Relaxed surfaces of Nb2SnB (P63/mmc)

Miller indices refer to the conventional cell with roughly a = 3.3 Å, c = 14.1 Å. A slab's termination, or an adsorbate's site, needn't be the most stable one. Unless it was free, the lattice is the bulk crystal's, which may come from another functional.

A (0001) slab (2 B, 4 Nb and 2 Sn atoms), relaxed in RPBE with the first 3 atoms held:
8
Lattice="3.3106 0 0 -1.6553 2.8671 0 0 0 26.6564" pbc="T T F"
Sn 1.655 0.956 12.169
Nb 0 1.911 14.488
B 0 0 15.718
Nb 1.655 0.956 7.414
B 0 0 8.566
Nb 0 1.911 9.824
Nb 1.655 0.956 16.943
Sn 0 1.911 19.467

A (0001) slab with H added as an adsorbate (6 B, 1 H, 12 Nb and 6 Sn atoms), relaxed in RPBE with the first 15 atoms held:
25
Lattice="0 5.7341 0 -4.9659 2.8671 0 0 0 26.6564" pbc="T T F"
Sn -3.311 1.911 5.939
Sn 0 1.911 5.939
Sn -1.655 4.778 5.939
Nb -1.655 0.956 8.464
Nb -3.311 3.823 8.464
Nb 0 3.823 8.464
B 0 0 9.689
B -1.655 2.867 9.689
B -3.311 5.734 9.689
Nb -3.311 1.911 10.919
Nb 0 1.911 10.919
Nb -1.655 4.778 10.919
Sn -1.655 0.956 13.238
Sn -3.311 3.823 13.238
Sn 0 3.823 13.238
Nb -3.311 1.911 15.561
Nb 0 1.911 15.599
Nb -1.655 4.778 15.599
B -4.955 2.861 16.827
B -1.666 2.861 16.827
B -3.311 5.747 16.827
Nb -1.682 0.971 17.988
Nb -3.311 3.793 17.988
Nb -4.94 6.705 17.988
H -3.311 1.912 18.947

A (0001) slab with H added as an adsorbate (6 B, 1 H, 12 Nb and 6 Sn atoms), relaxed in RPBE with the first 15 atoms held:
25
Lattice="0 5.7341 0 -4.9659 2.8671 0 0 0 26.6564" pbc="T T F"
Sn -3.311 1.911 5.939
Sn 0 1.911 5.939
Sn -1.655 4.778 5.939
Nb -1.655 0.956 8.464
Nb -3.311 3.823 8.464
Nb 0 3.823 8.464
B 0 0 9.689
B -1.655 2.867 9.689
B -3.311 5.734 9.689
Nb -3.311 1.911 10.919
Nb 0 1.911 10.919
Nb -1.655 4.778 10.919
Sn -1.655 0.956 13.238
Sn -3.311 3.823 13.238
Sn 0 3.823 13.238
Nb -3.286 1.897 15.579
Nb 0 1.94 15.579
Nb -1.68 4.764 15.579
B 0 0 16.692
B -1.655 2.867 16.89
B -3.31 5.734 16.89
Nb -1.571 0.907 17.99
Nb -3.395 3.774 17.99
Nb 0 3.92 17.99
H -4.965 2.868 19.115
